Relaxed structures from a DFT study of these cases:
- Si in place of one Al atom in the top plane of the Al-terminated Al3Ti(110) surface
- Si in place of one Al atom 1.1 Å below the Al-terminated Al3Ti(110) surface
- Si in place of one Al atom 4.0 Å below the Al-terminated Al3Ti(110) surface
- Si in place of one Al atom 5.4 Å below the Al-terminated Al3Ti(110) surface

They can include metastable forms, forms that only their symmetry keeps from distorting, and reference structures, such as a clean host or a free molecule. Many lattices were held, and may come from another functional. Learned potentials proposed many of the starting structures, and made any amorphous part.

A slab (41 Al, 1 Si and 12 Ti atoms), relaxed in rev-vdW-DF2 with the first 18 atoms held:
54
Lattice="9.1961 0 0 -4.0263 7.6053 0 0 0 24.3" pbc="T T F"
Al 4.598 0 5.5
Al 6.992 1.268 5.5
Al 0.191 2.535 5.5
Al 2.585 3.803 5.5
Al 4.979 5.07 5.5
Al -1.823 6.338 5.5
Ti 0 0 6.854
Al 2.394 1.268 6.854
Ti 4.789 2.535 6.854
Al -2.013 3.803 6.854
Ti 0.381 5.07 6.854
Al 2.776 6.338 6.854
Al 4.598 0 8.209
Al 6.992 1.268 8.209
Al 0.191 2.535 8.209
Al 2.585 3.803 8.209
Al 4.979 5.07 8.209
Al -1.823 6.338 8.209
Ti 2.394 1.267 9.633
Al 4.786 2.538 9.566
Ti -2.014 3.803 9.637
Al 0.381 5.07 9.569
Ti 2.777 6.337 9.637
Al -4.023 7.601 9.565
Al 4.598 0.001 10.933
Al 6.992 1.267 10.913
Al 0.191 2.534 10.933
Al 2.585 3.802 10.939
Al 4.979 5.07 10.939
Al -1.823 6.337 10.939
Ti -0.001 0 12.271
Al 2.394 1.267 12.327
Ti 4.788 2.535 12.271
Al -2.013 3.802 12.332
Ti 0.381 5.07 12.274
Al 2.775 6.337 12.331
Al 4.589 0.002 13.626
Al 6.991 1.267 13.587
Al 0.198 2.532 13.626
Al 2.582 3.806 13.646
Al 4.979 5.07 13.64
Al -1.821 6.334 13.647
Ti 2.393 1.267 15.059
Ti 7.175 3.753 15.063
Ti 2.782 6.387 15.063
Al 4.77 2.548 15.183
Al 0.38 5.069 15.198
Al -4.009 7.591 15.183
Si 6.991 1.267 16.09
Al 4.603 0.037 16.271
Al 0.184 2.496 16.271
Al 2.585 3.816 16.301
Al 4.978 5.07 16.293
Al -1.825 6.323 16.302

A slab (41 Al, 1 Si and 12 Ti atoms), relaxed in rev-vdW-DF2 with the first 18 atoms held:
54
Lattice="9.1961 0 0 -4.0263 7.6053 0 0 0 24.3" pbc="T T F"
Al 4.598 0 5.5
Al 6.992 1.268 5.5
Al 0.191 2.535 5.5
Al 2.585 3.803 5.5
Al 4.979 5.07 5.5
Al -1.823 6.338 5.5
Ti 0 0 6.854
Al 2.394 1.268 6.854
Ti 4.789 2.535 6.854
Al -2.013 3.803 6.854
Ti 0.381 5.07 6.854
Al 2.776 6.338 6.854
Al 4.598 0 8.209
Al 6.992 1.268 8.209
Al 0.191 2.535 8.209
Al 2.585 3.803 8.209
Al 4.979 5.07 8.209
Al -1.823 6.338 8.209
Al 0 0 9.561
Ti 2.394 1.268 9.626
Al 4.789 2.535 9.561
Ti 7.182 3.802 9.633
Al 0.382 5.07 9.586
Ti 2.777 6.338 9.633
Al 6.993 1.267 10.934
Al 0.192 2.537 10.933
Al 2.583 3.803 10.933
Al 4.98 5.07 10.934
Al -1.82 6.337 10.933
Al 0.571 7.603 10.933
Al 2.395 1.267 12.307
Ti 4.791 2.536 12.255
Al -2.008 3.804 12.325
Ti 0.382 5.07 12.341
Al 2.772 6.335 12.325
Ti 5.168 7.604 12.255
Al 4.585 0.028 13.627
Al 6.993 1.267 13.631
Al 0.205 2.507 13.627
Al 2.6 3.775 13.628
Al 4.98 5.07 13.631
Al -1.838 6.365 13.628
Ti 2.394 1.267 15.03
Ti -1.937 3.843 15.042
Ti 2.699 6.297 15.042
Al 4.814 2.548 15.149
Al 5.144 7.592 15.149
Si 0.381 5.07 15.205
Al 4.57 0.008 16.278
Al 6.992 1.267 16.279
Al 0.218 2.526 16.278
Al 2.576 3.775 16.278
Al 4.979 5.07 16.279
Al -1.815 6.365 16.278

A slab (41 Al, 1 Si and 12 Ti atoms), relaxed in rev-vdW-DF2 with the first 18 atoms held:
54
Lattice="9.1961 0 0 -4.0263 7.6053 0 0 0 24.3" pbc="T T F"
Al 4.598 0 5.5
Al 6.992 1.268 5.5
Al 0.191 2.535 5.5
Al 2.585 3.803 5.5
Al 4.979 5.07 5.5
Al -1.823 6.338 5.5
Ti 0 0 6.854
Al 2.394 1.268 6.854
Ti 4.789 2.535 6.854
Al -2.013 3.803 6.854
Ti 0.381 5.07 6.854
Al 2.776 6.338 6.854
Al 4.598 0 8.209
Al 6.992 1.268 8.209
Al 0.191 2.535 8.209
Al 2.585 3.803 8.209
Al 4.979 5.07 8.209
Al -1.823 6.338 8.209
Ti 2.391 1.266 9.625
Al 4.788 2.535 9.551
Ti -2.01 3.804 9.625
Al 0.383 5.071 9.56
Al 5.168 7.604 9.56
Ti 2.775 6.338 9.718
Al 4.584 0.024 10.926
Al 6.98 1.293 10.926
Al 0.19 2.534 10.93
Al 2.597 3.777 10.926
Al 4.993 5.045 10.926
Al -1.823 6.337 10.93
Ti 4.788 2.535 12.25
Al 2.363 1.25 12.316
Al -1.982 3.819 12.316
Ti 0.464 5.114 12.258
Si 2.775 6.338 12.309
Ti 5.086 7.561 12.258
Al 4.585 0.03 13.614
Al 6.974 1.295 13.614
Al 0.19 2.535 13.633
Al 2.602 3.775 13.614
Al 4.991 5.04 13.614
Al -1.823 6.338 13.633
Ti 2.775 6.337 14.904
Ti 2.395 1.268 15.034
Ti 7.181 3.802 15.034
Al 0.001 0.001 15.161
Al 4.788 2.535 15.193
Al 0.379 5.069 15.162
Al 6.993 1.253 16.252
Al 0.19 2.535 16.274
Al 2.584 3.816 16.252
Al 4.967 5.078 16.252
Al -1.823 6.338 16.274
Al 0.582 7.597 16.252

A slab (41 Al, 1 Si and 12 Ti atoms), relaxed in rev-vdW-DF2 with the first 18 atoms held:
54
Lattice="9.1961 0 0 -4.0263 7.6053 0 0 0 24.3" pbc="T T F"
Al 4.598 0 5.5
Al 6.992 1.268 5.5
Al 0.191 2.535 5.5
Al 2.585 3.803 5.5
Al 4.979 5.07 5.5
Al -1.823 6.338 5.5
Ti 0 0 6.854
Al 2.394 1.268 6.854
Ti 4.789 2.535 6.854
Al -2.013 3.803 6.854
Ti 0.381 5.07 6.854
Al 2.776 6.338 6.854
Al 4.598 0 8.209
Al 6.992 1.268 8.209
Al 0.191 2.535 8.209
Al 2.585 3.803 8.209
Al 4.979 5.07 8.209
Al -1.823 6.338 8.209
Al 0.381 5.107 9.542
Al 5.17 7.568 9.542
Al 4.789 2.535 9.558
Ti 2.775 6.338 9.637
Ti 2.356 1.283 9.653
Ti -1.976 3.787 9.653
Al 4.604 0.004 10.928
Al 7.014 1.279 10.929
Si 0.19 2.535 10.915
Al 2.563 3.791 10.93
Al 4.972 5.066 10.928
Al -1.823 6.337 10.93
Ti 0.007 0.036 12.226
Ti 4.788 2.535 12.249
Ti 0.372 5.034 12.226
Al 2.424 1.245 12.328
Al 7.151 3.824 12.328
Al 2.775 6.337 12.317
Al 6.989 1.265 13.632
Al 0.189 2.535 13.588
Al 2.586 3.804 13.632
Al 4.973 5.076 13.627
Al -1.825 6.338 13.633
Al 0.575 7.599 13.628
Ti 2.388 1.269 15.021
Ti -2.011 3.8 15.021
Ti 2.773 6.337 15.029
Al 9.191 0.002 15.164
Al 4.786 2.535 15.176
Al 0.381 5.068 15.165
Al 6.989 1.27 16.274
Al 0.187 2.534 16.256
Al 2.583 3.799 16.274
Al 4.978 5.072 16.272
Al -1.825 6.338 16.275
Al 0.568 7.603 16.273
